Relaxed surfaces of PtCo3Ni4 (Amm2)

Miller indices refer to the conventional cell with roughly a = 4.1 Å, b = 5.1 Å, c = 8.8 Å. A slab's termination, or an adsorbate's site, needn't be the most stable one. Unless it was free, the lattice is the bulk crystal's, which may come from another functional.

A (100) slab (9 Co, 12 Ni and 3 Pt atoms, net moment 28 μB), relaxed in r2SCAN with the first 8 atoms held:
24
Lattice="5.0192 0 0 -2.5096 4.4147 0 0 0 24.4486" pbc="T T F"
Ni 1.254 0.711 11.201
Ni 3.765 0.711 11.201
Pt 0 2.92 11.201
Co 2.51 2.918 11.201
Co 0 1.44 13.247
Co 2.51 1.501 13.247
Ni -1.291 3.729 13.247
Ni 1.291 3.729 13.247
Pt 0 2.909 7.063
Ni 1.254 0.717 7.164
Ni 3.766 0.717 7.164
Co 2.51 2.906 7.203
Co 0 1.44 9.132
Ni -1.275 3.715 9.149
Ni 1.275 3.715 9.149
Co 2.51 1.483 9.175
Ni 1.248 0.713 15.288
Ni 3.771 0.713 15.288
Pt 0 2.938 15.306
Co 2.51 2.938 15.287
Co 2.51 1.518 17.227
Co 0 1.45 17.32
Ni -1.288 3.711 17.314
Ni 1.288 3.711 17.314

A (001) slab (9 Co, 12 Ni and 3 Pt atoms, net moment 28.2 μB), relaxed in r2SCAN with the first 8 atoms held:
24
Lattice="4.0914 0 0 0 5.0192 0 0 0 26.0674" pbc="T T F"
Ni 2.046 1.219 11.525
Ni 2.046 3.8 11.525
Co 0 0 12.335
Pt 0 2.51 12.333
Co 2.046 0 13.752
Co 2.046 2.51 13.813
Ni 0 1.255 14.543
Ni 0 3.764 14.543
Ni 2.046 1.3 7.303
Ni 2.046 3.719 7.303
Pt 0 0 7.821
Co 0 2.51 7.956
Co 2.046 0 9.394
Co 2.046 2.51 9.378
Ni 0 1.238 10.119
Ni 0 3.781 10.119
Ni 2.046 1.294 15.94
Ni 2.046 3.725 15.94
Pt 0 0 16.744
Co 0 2.51 16.75
Co 2.046 2.51 18.204
Co 2.046 0 18.288
Ni 0 1.291 18.866
Ni 0 3.729 18.866

A (011) slab (9 Co, 12 Ni and 3 Pt atoms, net moment 28.2 μB), relaxed in r2SCAN with the first 8 atoms held:
24
Lattice="4.0914 0 0 0 5.0782 0 0 0 25.8596" pbc="T T F"
Co 0 1.301 11.474
Ni 0 3.841 11.473
Ni 2.046 5.072 12.133
Co 2.046 2.533 12.174
Pt 0 0.059 13.655
Ni 0 2.6 13.656
Co 2.046 1.346 14.386
Ni 2.046 3.797 14.377
Ni 0 1.201 7.193
Co 0 3.826 7.172
Ni 2.046 2.544 7.747
Co 2.046 5.07 7.849
Ni 0 0.004 9.33
Pt 0 2.534 9.284
Ni 2.046 1.214 10.028
Co 2.046 3.83 10.016
Ni 0 1.368 15.831
Co 0 3.893 15.876
Co 2.046 0.069 16.478
Ni 2.046 2.593 16.479
Ni 0 0.083 18.001
Pt 0 2.612 18.102
Ni 2.046 1.283 18.547
Co 2.046 3.944 18.544

A (122) slab (18 Co, 24 Ni and 6 Pt atoms, net moment 56.1 μB), relaxed in r2SCAN with the first 16 atoms held:
48
Lattice="5.0782 0 0 -2.4805 9.2736 0 0 0 24.2271" pbc="T T F"
Co 1.252 2.14 11.023
Ni 3.879 2.144 11.015
Co 0.065 6.791 10.996
Ni 2.604 6.81 10.96
Ni -0.002 4.288 11.342
Pt 2.539 4.289 11.34
Ni -1.243 8.926 11.341
Co 1.297 8.926 11.341
Ni 0.006 1.147 12.885
Co 2.545 1.128 12.922
Ni -1.199 5.754 12.94
Co 1.252 5.75 12.948
Ni 1.237 3.262 13.266
Co 3.777 3.262 13.266
Ni -0.002 7.899 13.267
Pt 2.539 7.899 13.265
Ni 0.132 8.845 7.2
Co 3.905 4.107 7.264
Ni 1.372 4.169 7.263
Co 2.692 8.834 7.263
Pt 0.056 6.319 7.364
Co 1.263 1.737 7.488
Ni 3.88 1.692 7.528
Ni 2.594 6.285 7.534
Co 0.085 3.165 9.089
Ni 2.617 3.181 9.058
Co -1.202 7.766 9.058
Ni 1.38 7.779 9.084
Ni 0.004 0.657 9.447
Pt 2.539 0.671 9.406
Ni -1.233 5.327 9.403
Co 1.281 5.327 9.384
Ni 1.276 0.104 14.832
Ni 0.003 4.763 14.81
Co 2.532 4.752 14.832
Co 3.71 0.098 14.877
Pt -0.059 2.255 15.233
Ni 2.476 2.258 15.188
Co -1.298 6.876 15.226
Ni 1.217 6.881 15.182
Ni 1.294 3.787 16.723
Ni -0.021 8.39 16.729
Co 2.516 8.388 16.681
Co 3.712 3.782 16.751
Ni 3.658 1.175 17.023
Ni 2.5 5.884 17.019
Co 1.217 1.136 17.058
Pt -0.033 5.884 17.149
